Relaxed surfaces of TaN3HfMg (P-6m2)

Miller indices refer to the conventional cell with roughly a = 3.1 Å, c = 15.6 Å. A slab's termination, or an adsorbate's site, needn't be the most stable one. Unless it was free, the lattice is the bulk crystal's, which may come from another functional.

A (10-10) slab (8 Hf, 8 Mg, 24 N and 8 Ta atoms), relaxed in r2SCAN with the first 24 atoms held:
48
Lattice="3.089 0 0 0 15.7691 0 0 0 28.3758" pbc="T T F"
Hf 1.545 2.737 11.959
N 1.545 6.576 11.959
N 1.545 9.193 11.959
Hf 1.545 13.032 11.959
Ta 0 0 12.85
N 0 3.896 12.85
Ta 0 7.885 12.85
N 0 11.873 12.85
N 1.545 1.324 13.742
Mg 1.545 5.392 13.742
Mg 1.545 10.377 13.742
N 1.545 14.445 13.742
Hf 0 2.737 14.634
N 0 6.576 14.634
N 0 9.193 14.634
Hf 0 13.032 14.634
Ta 1.545 0 15.525
N 1.545 3.896 15.525
Ta 1.545 7.885 15.525
N 1.545 11.873 15.525
N 0 1.324 16.417
Mg 0 5.392 16.417
Mg 0 10.377 16.417
N 0 14.445 16.417
Ta 0 0 7.726
N 1.545 1.362 8.362
N 1.545 14.407 8.362
Hf 0 2.628 9.271
Hf 0 13.141 9.271
N 1.545 3.851 10.12
N 1.545 11.918 10.12
Ta 1.545 0 10.212
N 0 1.358 11.033
N 0 14.412 11.033
Mg 0 5.381 11.145
Mg 0 10.388 11.145
Hf 1.545 2.754 17.321
N 1.545 6.567 17.291
N 1.545 9.202 17.291
Hf 1.545 13.015 17.321
Ta 0 7.885 18.079
N 0 3.844 18.215
N 0 11.925 18.215
Mg 1.545 5.245 19.019
Mg 1.545 10.524 19.019
N 0 6.561 19.984
N 0 9.208 19.984
Ta 1.545 7.885 20.491

A (0001) slab (2 Hf, 2 Mg, 6 N and 2 Ta atoms), relaxed in r2SCAN with the first 4 atoms held:
12
Lattice="3.089 0 0 -1.5445 2.6752 0 0 0 29.2737" pbc="T T F"
N 0 1.783 12.721
Hf 1.545 0.892 14.133
N 0 0 15.293
Mg 0 1.783 16.788
N 0 0 7.616
Hf 1.545 0.892 8.467
N 0 1.783 10.141
Ta 0 0 11.397
N 1.545 0.892 17.998
Ta 0 0 19.298
N 1.545 0.892 20.633
Mg 0 1.783 21.75

A (10-11) slab (8 Hf, 8 Mg, 24 N and 8 Ta atoms), relaxed in r2SCAN with the first 19 atoms held:
48
Lattice="3.089 0 0 1.5445 15.9944 0 0 0 26.8686" pbc="T T F"
Hf 3.089 12.55 11.438
Ta 1.545 7.326 11.456
Mg 3.089 4.719 11.918
N 1.545 11.258 12.123
Hf 1.545 1.953 12.354
Mg 3.089 9.635 12.752
Ta 1.545 15.1 12.775
N 1.545 5.737 12.996
N 3.089 2.947 13.427
N 1.545 8.318 13.433
N 3.089 13.645 13.433
N 1.545 0.262 13.876
Ta 3.089 6.879 14.094
Hf 1.545 12.103 14.076
Mg 1.545 4.272 14.556
N 3.089 10.811 14.761
Hf 3.089 1.505 14.991
Mg 1.545 9.187 15.39
Ta 3.089 14.652 15.412
Ta 1.545 15.947 7.726
N 3.089 14.504 8.121
N 1.545 1.177 8.596
Hf 1.545 13.126 8.824
Mg 1.545 5.193 9.434
N 3.089 11.763 9.443
Hf 3.089 2.399 9.552
Mg 1.545 10.088 10.217
Ta 3.089 15.557 10.191
N 3.089 6.167 10.46
N 1.545 3.345 10.761
N 1.545 14.068 10.768
N 3.089 8.782 10.874
N 3.089 0.756 11.221
N 3.089 5.295 15.648
N 1.545 13.141 16.042
N 1.545 2.45 16.08
N 3.089 7.898 16.051
N 1.545 15.792 16.393
Ta 1.545 6.47 16.613
Hf 3.089 11.631 16.721
Mg 3.089 3.642 17.398
N 1.545 10.423 17.421
Hf 1.545 1.037 17.732
Mg 3.089 8.939 17.988
N 1.545 4.95 18.317
N 3.089 1.896 18.573
N 1.545 7.533 18.723
Ta 3.089 6.146 19.003

A (10-13) slab (10 Hf, 10 Mg, 30 N and 10 Ta atoms), relaxed in r2SCAN with the first 22 atoms held:
60
Lattice="3.089 0 0 1.5445 17.6939 0 0 0 27.2926" pbc="T T F"
N 3.089 10.581 11.49
Mg 1.545 8.844 11.606
Mg 3.089 3.187 11.729
N 3.089 7.384 11.864
Ta 1.545 5.813 12.065
N 3.089 16.043 12.268
N 3.089 1.046 12.64
N 1.545 3.838 13.061
Ta 3.089 14.054 13.257
N 1.545 12.469 13.451
Hf 3.089 10.806 13.605
Hf 1.545 16.897 13.704
N 1.545 9.368 13.874
Mg 3.089 7.631 13.99
Mg 1.545 1.974 14.113
N 1.545 6.171 14.248
Ta 3.089 4.6 14.449
N 1.545 14.83 14.652
N 3.089 17.526 15.024
N 3.089 2.625 15.445
Ta 1.545 12.84 15.641
N 3.089 11.256 15.835
N 1.545 0.522 7.7
Hf 3.089 1.581 8.599
N 1.545 14.957 8.623
N 1.545 6.275 8.718
Ta 3.089 16.516 8.687
Hf 3.089 13.424 8.836
N 1.545 11.934 9.062
Mg 3.089 10.106 9.275
Mg 1.545 4.358 9.367
N 1.545 8.73 9.532
Ta 3.089 7.101 9.574
N 1.545 17.286 9.961
N 1.545 2.242 10.137
N 3.089 5.067 10.724
Ta 1.545 15.247 10.926
N 3.089 13.66 10.986
Hf 1.545 0.512 11.234
Hf 1.545 12.024 11.171
Hf 1.545 9.624 16.078
Hf 3.089 15.572 16.188
N 3.089 8.16 16.349
Mg 3.089 0.68 16.44
Mg 1.545 6.487 16.401
N 3.089 4.984 16.62
Ta 1.545 3.447 16.753
N 3.089 13.581 17.043
N 1.545 16.279 17.444
N 1.545 1.385 17.881
Ta 3.089 11.541 17.902
N 1.545 10.008 18.324
Hf 3.089 8.363 18.456
N 1.545 6.952 18.727
Mg 3.089 5.404 18.777
Hf 1.545 14.375 18.784
Mg 3.089 17.034 18.876
Ta 3.089 2.381 18.961
N 1.545 3.751 19.069
N 3.089 15.164 19.712

A (0001) slab (8 Hf, 8 Mg, 24 N and 8 Ta atoms), relaxed in r2SCAN with the first 20 atoms held:
48
Lattice="6.178 0 0 -3.089 5.3503 0 0 0 30.7691" pbc="T T F"
Mg 0 1.783 12.486
Mg 3.089 1.783 12.486
Mg -1.545 4.459 12.486
Mg 1.545 4.459 12.486
N 0 0 13.981
N 3.089 0 13.981
N -1.545 2.675 13.981
N 1.545 2.675 13.981
Hf 1.545 0.892 15.14
Hf 4.634 0.892 15.14
Hf 0 3.567 15.14
Hf 3.089 3.567 15.14
N 0 1.783 16.553
N 3.089 1.783 16.553
N -1.545 4.459 16.553
N 1.545 4.459 16.553
Ta 0 0 17.877
Ta 3.089 0 17.877
Ta -1.545 2.675 17.877
Ta 1.545 2.675 17.877
Mg 0 1.721 7.576
Mg -1.599 4.49 7.576
Mg 1.599 4.49 7.576
N 0 3.567 8.585
N 1.49 0.86 8.742
N 4.688 0.86 8.742
N 3.089 3.63 8.742
Ta 0 0 10.045
Ta 3.089 0.05 9.957
Ta 1.587 2.65 9.957
Ta 4.591 2.65 9.957
N 1.548 0.894 11.325
N 4.63 0.894 11.325
N 0 3.567 11.255
N 3.089 3.562 11.325
N 0 1.825 19.216
N 3.089 1.783 19.176
N -1.508 4.438 19.216
N 1.508 4.438 19.216
Hf 1.522 0.879 20.613
Hf 4.656 0.879 20.613
Hf 3.089 3.593 20.613
Hf 0 3.567 20.925
N 0 0 21.567
N 3.089 0.079 21.742
N 1.613 2.636 21.742
N 4.565 2.636 21.742
Mg 3.089 1.783 22.933
